Relaxed crystal structures

Hf4CN3 (Pm-3m), relaxed in r2SCAN:
{"group": "Pm-3m", "cell": {"a": 4.554}, "sites": [["Hf", "1a", 0, 0, 0], ["Hf", "3c", 0, 0.5, 0.5], ["C", "1b", 0.5, 0.5, 0.5], ["N", "3d", 0.5, 0, 0]]}

Ta4CN3 (P-6m2), relaxed in r2SCAN:
{"group": "P-6m2", "cell": {"a": 5.926, "c": 2.873}, "sites": [["Ta", "1f", "2/3", "1/3", 0.5], ["Ta", "3k", 0.1655, 0.8345, 0.5], ["C", "1a", 0, 0, 0], ["N", "3j", 0.5014, 0.4986, 0]]}

Sc4CN3 (Pm-3m), relaxed in r2SCAN:
{"group": "Pm-3m", "cell": {"a": 4.542}, "sites": [["Sc", "1a", 0, 0, 0], ["Sc", "3c", 0, 0.5, 0.5], ["C", "1b", 0.5, 0.5, 0.5], ["N", "3d", 0.5, 0, 0]]}

Hf4CN3 (P-3m1), relaxed in r2SCAN:
{"group": "P-3m1", "cell": {"a": 3.191, "c": 10.934}, "sites": [["Hf", "2d", "1/3", "2/3", 0.118], ["Hf", "2d", "1/3", "2/3", 0.3833], ["C", "1a", 0, 0, 0], ["N", "2d", "1/3", "2/3", 0.7442], ["N", "1b", 0, 0, 0.5]]}

Hf4CN3 (I4/mmm), relaxed in r2SCAN:
{"group": "I4/mmm", "cell": {"a": 4.551, "c": 9.133}, "sites": [["Hf", "4c", 0, 0.5, 0], ["Hf", "4e", 0, 0, 0.2441], ["C", "2a", 0, 0, 0], ["N", "2b", 0, 0, 0.5], ["N", "4d", 0, 0.5, 0.25]]}

Hf4CN3 (P4/mmm), relaxed in PBEsol:
{"group": "P4/mmm", "cell": {"a": 3.201, "c": 9.066}, "sites": [["Hf", "1c", 0.5, 0.5, 0], ["Hf", "2g", 0, 0, 0.2475], ["Hf", "1d", 0.5, 0.5, 0.5], ["C", "1a", 0, 0, 0], ["N", "2h", 0.5, 0.5, 0.2526], ["N", "1b", 0, 0, 0.5]]}

Hf4CN3 (R-3m), relaxed in PBEsol:
{"group": "R-3m", "cell": {"a": 3.205, "c": 31.373}, "sites": [["Hf", "6c", 0, 0, 0.1257], ["Hf", "6c", 0, 0, 0.3745], ["C", "3a", 0, 0, 0], ["N", "6c", 0, 0, 0.2486], ["N", "3b", 0, 0, 0.5]]}

Zr4CN3 (I4/mmm), relaxed in PBEsol:
{"group": "I4/mmm", "cell": {"a": 4.579, "c": 9.183}, "sites": [["Zr", "4c", 0, 0.5, 0], ["Zr", "4e", 0, 0, 0.2465], ["C", "2a", 0, 0, 0], ["N", "2b", 0, 0, 0.5], ["N", "4d", 0, 0.5, 0.25]]}

Hf4CN3 (Pmmm), relaxed in PBEsol:
{"group": "Pmmm", "cell": {"a": 3.204, "b": 4.525, "c": 6.408}, "sites": [["Hf", "1e", 0, 0.5, 0], ["Hf", "2s", 0.5, 0, 0.2462], ["Hf", "1g", 0, 0.5, 0.5], ["C", "1a", 0, 0, 0], ["N", "2t", 0.5, 0.5, 0.2535], ["N", "1c", 0, 0, 0.5]]}

Hf4CN3 (P3m1), relaxed in PBEsol:
{"group": "P3m1", "cell": {"a": 3.18, "c": 10.629}, "sites": [["Hf", "1a", 0, 0, 0], ["Hf", "1c", "2/3", "1/3", 0.2466], ["Hf", "1a", 0, 0, 0.4986], ["Hf", "1b", "1/3", "2/3", 0.7462], ["C", "1b", "1/3", "2/3", 0.1199], ["N", "1b", "1/3", "2/3", 0.3818], ["N", "1c", "2/3", "1/3", 0.617], ["N", "1c", "2/3", "1/3", 0.8729]]}

Hf4CN3 (P4/mmm), relaxed in r2SCAN:
{"group": "P4/mmm", "cell": {"a": 3.22, "c": 9.12}, "sites": [["Hf", "1c", 0.5, 0.5, 0], ["Hf", "2g", 0, 0, 0.2461], ["Hf", "1d", 0.5, 0.5, 0.5], ["C", "1a", 0, 0, 0], ["N", "2h", 0.5, 0.5, 0.2537], ["N", "1b", 0, 0, 0.5]]}
